Relaxed structures: P3121 B2O3(10-11) on Pm-3m BaSnO3(110)

2 cells of B2O3(10-11) on 3 of BaSnO3(110), with [1-210] along [001]; the film is strained by −2.9% and −4.6% in the plane and +2.8% along its normal. The learned potential PET-MAD placed the film on the substrate, for up to three pairs of terminations. DFT then relaxed up to 6 Å on each side of the interface, with the rest of the substrate held and the rest of the film rigid, and the same atoms of each slab alone.

The strained slab of P3121 B2O3(10-11) alone (60 B and 90 O atoms), relaxed in r2SCAN+rVV10:
150
Lattice="4.1233 0 0 0 17.4936 0 0 0 30.72" pbc="T T F"
O 1.602 1.626 6.561
O 3.667 10.374 6.561
B 0.42 2.124 7.036
B 2.483 10.872 7.033
O 0.29 3.47 7.176
O 2.354 12.217 7.177
O 3.674 1.185 7.511
O 1.615 9.934 7.513
B 2.325 1.074 7.571
B 0.266 9.821 7.571
B 1.13 4.17 8.006
B 3.194 12.919 8.006
O 0.87 5.486 8.155
O 2.936 14.235 8.154
O 2.297 7.37 8.318
O 0.238 16.116 8.312
O 1.778 0.411 8.629
O 3.843 9.161 8.631
O 2.136 3.504 8.665
O 0.078 12.251 8.663
B 1.309 6.572 8.828
B 3.372 15.321 8.827
B 2.673 8.526 8.961
B 0.609 17.271 8.96
B 2.89 3.834 9.758
B 0.831 12.581 9.757
O 0.63 6.969 9.97
O 2.691 15.717 9.967
O 4.107 0.137 10.147
O 3.97 3.057 10.069
O 2.049 8.884 10.149
O 1.908 11.802 10.068
O 2.697 5.048 10.368
O 0.636 13.795 10.368
B 0.999 8.127 10.608
B 3.057 16.875 10.608
B 0.379 2.676 11.259
B 2.439 11.421 11.258
O 1.728 2.525 11.351
B 3.37 5.659 11.389
O 3.789 11.272 11.35
B 1.307 14.406 11.389
O 0.319 8.533 11.727
O 2.38 17.283 11.727
O 2.782 6.801 11.872
O 0.72 15.548 11.872
O 0.303 5.068 12.024
O 2.363 13.813 12.024
B 3.346 7.95 12.328
B 1.285 16.697 12.328
O 3.797 2.34 12.379
O 1.736 11.086 12.379
B 2.454 2.172 12.462
B 0.393 10.919 12.462
B 0.951 5.405 13.186
B 3.013 14.152 13.186
O 2.692 8.569 13.361
O 0.631 17.316 13.361
O 1.979 4.594 13.558
O 4.04 13.34 13.558
O 1.966 1.781 13.674
O 4.028 10.528 13.674
O 0.64 6.551 13.858
O 2.702 15.298 13.858
B 0.94 0.966 14.038
B 3.001 9.713 14.038
B 2.456 4.198 14.772
B 0.394 12.945 14.772
O 3.798 4.031 14.854
B 1.288 7.174 14.892
O 1.736 12.778 14.854
B 3.35 15.921 14.892
O 0.3 1.289 15.21
O 2.362 10.035 15.21
O 0.706 8.317 15.361
O 2.767 17.064 15.361
O 2.366 6.606 15.514
O 0.305 15.353 15.514
B 3.346 0.715 15.828
B 1.285 9.462 15.828
O 1.736 3.852 15.879
O 3.797 12.598 15.879
B 0.393 3.684 15.962
B 2.454 12.431 15.962
B 3.013 6.917 16.686
B 0.951 15.664 16.686
O 2.692 1.334 16.86
O 0.631 10.081 16.86
O 4.04 6.106 17.058
O 1.979 14.852 17.058
O 4.028 3.293 17.174
O 1.966 12.04 17.174
O 2.702 8.063 17.358
O 0.64 16.81 17.358
B 3.001 2.478 17.538
B 0.94 11.225 17.538
B 0.394 5.71 18.272
B 2.456 14.457 18.272
O 1.736 5.543 18.354
B 3.35 8.686 18.392
O 3.798 14.29 18.354
B 1.288 17.433 18.392
O 2.362 2.801 18.709
O 0.3 11.547 18.709
O 0.714 1.081 18.853
O 2.776 9.828 18.853
O 0.319 8.108 19.003
O 2.381 16.855 19.003
B 1.303 2.22 19.342
B 3.364 10.967 19.342
O 3.79 5.362 19.381
O 1.728 14.109 19.381
B 2.44 5.2 19.473
B 0.378 13.947 19.473
B 0.992 8.511 20.129
B 3.054 17.258 20.129
O 0.63 2.825 20.365
O 2.692 11.571 20.365
O 2.039 7.754 20.59
O 4.101 16.501 20.59
O 1.905 4.824 20.665
O 3.967 13.571 20.665
O 2.689 0.921 20.771
O 0.627 9.667 20.771
B 0.834 4.037 20.974
B 2.895 12.784 20.974
B 2.655 8.098 21.786
B 0.593 16.844 21.786
B 3.364 1.305 21.917
B 1.302 10.052 21.917
O 0.083 4.36 22.073
O 3.843 7.473 22.09
O 2.145 13.107 22.073
O 1.781 16.22 22.09
O 0.227 0.508 22.428
O 2.289 9.255 22.428
O 2.921 2.389 22.59
O 0.86 11.135 22.59
B 3.194 3.705 22.729
B 1.132 12.452 22.729
B 0.264 6.808 23.147
B 2.325 15.555 23.147
O 1.611 6.696 23.208
O 3.673 15.443 23.208
O 2.356 4.411 23.558
O 0.294 13.158 23.558
B 2.481 5.757 23.692
B 0.419 14.504 23.692
O 3.668 6.252 24.157
O 1.607 14.999 24.157
